Relaxed structures from a DFT study of the aqueous cleavage of the B-O bond of B(OH)2-OSi(OH)3 (a cluster model of borosilicate glass) by H2F3⁻; 3 further explicit waters

They can include metastable forms and fragments. Learned potentials proposed many of the starting structures.

The reactants' complex (1 B, 3 F, 13 H, 9 O and 1 Si atoms, charge -1, singlet), relaxed in B3LYP-D4 in a continuum of water:
27
pbc="F F F"
O -0.606 -1.941 1.318
Si -1.705 -0.998 0.564
O -2.286 0.202 1.496
O -2.902 -2.043 0.184
O -1.062 -0.321 -0.773
B 0.007 -0.177 -1.622
O 0.855 -1.183 -1.968
O 0.259 1.058 -2.18
F 1.389 -0.621 2.207
F -1.028 2.47 1.172
F -1.258 3.008 -1.078
O 1.376 1.635 1.532
O 2.545 1.948 -0.812
O 0.435 -3.545 -0.682
H 0.193 -1.466 1.698
H -1.851 1.091 1.415
H -3.706 -1.697 -0.232
H 0.686 -2.057 -1.533
H -0.353 1.755 -1.853
H 0.435 1.961 1.402
H -1.165 2.784 -0.067
H 1.848 1.735 0.647
H 1.373 0.538 1.847
H 3.281 1.331 -0.949
H 1.841 1.647 -1.429
H 0.118 -3.145 0.159
H 1.281 -3.966 -0.463

The products' complex (1 B, 3 F, 13 H, 9 O and 1 Si atoms, charge -1, singlet), relaxed in B3LYP-D4 in a continuum of water:
27
pbc="F F F"
O 2.253 0.744 1.156
Si 2.06 0.674 -0.455
O 1.117 1.881 -1.031
O 1.473 -0.776 -0.947
O 3.599 0.869 -0.994
B -1.894 0.017 -1.546
O -2.087 0.013 -0.117
O -0.958 -1.031 -1.916
F -3.127 -0.146 -2.246
F -1.377 1.319 -1.961
F 0.171 0.665 2.671
O -1.492 2.265 1.343
O 1.056 -2.744 0.874
O -0.915 -1.285 1.729
H 1.45 0.728 1.75
H 0.216 1.691 -1.367
H 0.554 -0.849 -1.351
H -1.99 0.902 0.3
H -0.934 -1.168 -2.874
H -0.429 -0.467 2.193
H -0.189 -1.916 1.398
H -0.867 1.746 1.909
H -2.189 2.565 1.945
H 1.339 -2.114 0.166
H 0.798 -3.556 0.411
H 3.746 0.838 -1.95
H -1.384 -0.867 0.911

An intermediate (1 B, 3 F, 13 H, 9 O and 1 Si atoms, charge -1, singlet), relaxed in B3LYP-D4 in a continuum of water:
27
pbc="F F F"
O -0.705 2.06 -2.865
Si -0.172 1.564 -1.389
O 1.411 1.159 -1.493
O -0.401 2.898 -0.476
O -0.991 0.278 -0.861
B -1.81 -0.196 0.206
O -1.116 0.002 1.583
O -2.053 -1.602 0.031
F -3.012 0.559 0.338
F 1.861 1.727 2.574
F -0.338 2.371 2.104
O 1.275 -0.907 1.84
O -0.103 -3.021 -1.218
O 1.979 -1.384 -0.754
H -0.496 1.502 -3.628
H 1.657 0.231 -1.249
H -0.367 2.787 0.507
H -0.931 0.964 1.825
H -2.555 -1.993 0.76
H 1.675 -0.055 2.109
H 0.903 2.041 2.38
H 1.626 -1.088 0.934
H -0.198 -0.454 1.655
H -0.372 -3.079 -2.147
H -0.84 -2.536 -0.766
H 2.816 -1.806 -0.997
H 1.256 -2.024 -1.003

An intermediate (1 B, 3 F, 13 H, 9 O and 1 Si atoms, charge -1, singlet), relaxed in B3LYP-D4 in a continuum of water:
27
pbc="F F F"
O -2.818 -1.427 1.791
Si -1.705 -0.881 0.707
O -2.314 0.589 0.321
O -1.691 -1.908 -0.571
O -0.212 -0.826 1.304
B 0.61 -0.035 2.195
O 0.445 1.433 2.002
O 1.999 -0.391 1.929
F 0.26 -0.326 3.566
F -1.129 1.859 -1.69
F -0.672 0.483 -3.512
O 1.006 2.075 -0.36
O 0.506 -1.557 -2.165
O 2.368 -0.043 -0.751
H -2.625 -2.256 2.251
H -1.904 1.073 -0.435
H -0.892 -1.873 -1.151
H -0.44 1.736 2.257
H 2.61 0.152 2.446
H -0.89 1.103 -2.712
H 0.157 2.027 -0.911
H 0.736 1.866 0.637
H 1.582 1.256 -0.624
H 0.134 -0.886 -2.781
H 0.809 -2.29 -2.723
H 2.304 -0.292 0.208
H 1.765 -0.659 -1.23

An intermediate (1 B, 3 F, 13 H, 9 O and 1 Si atoms, charge -1, singlet), relaxed in B3LYP-D4 in a continuum of water:
27
pbc="F F F"
O -2.505 0.293 -0.149
Si -1.059 0.792 -0.684
O -1.282 1.241 -2.221
O -0.372 1.982 0.179
O -0.031 -0.553 -0.575
B 1.562 -0.627 -0.707
O 2.102 -0.887 0.596
O 2.034 0.599 -1.266
F -1.072 -0.159 3.652
F -2.494 -1.085 2.072
F 1.758 -1.684 -1.621
O 0.979 1.046 2.276
O -0.965 -2.601 0.564
O 0.998 1.647 -3.555
H -2.565 -0.174 0.726
H -0.486 1.474 -2.773
H 0.127 1.712 1.004
H 1.841 -1.755 0.936
H 2.164 1.291 -0.602
H -1.721 -0.575 2.947
H -1.501 -3.159 -0.022
H 0.295 0.599 2.817
H 1.44 0.321 1.792
H -1.604 -2.181 1.197
H -0.425 -1.426 -0.156
H 1.512 1.297 -2.785
H 1.271 2.573 -3.645

A reactant or product on its own (3 F, 8 H and 3 O atoms, charge -1, singlet), relaxed in B3LYP-D4 in a continuum of water:
14
pbc="F F F"
F 2.568 1.933 1.271
F -2.567 0.479 -0.467
O 1.642 0.249 -0.198
O 0.448 -1.707 1.258
O -0.364 1.307 -1.691
F -2.134 -1.131 1.093
H 2.167 1.226 0.657
H -2.356 -0.324 0.313
H 0.916 0.629 -0.762
H 1.219 -0.483 0.324
H -0.525 -1.532 1.2
H 0.571 -2.584 0.861
H -1.207 0.998 -1.273
H -0.379 0.94 -2.588
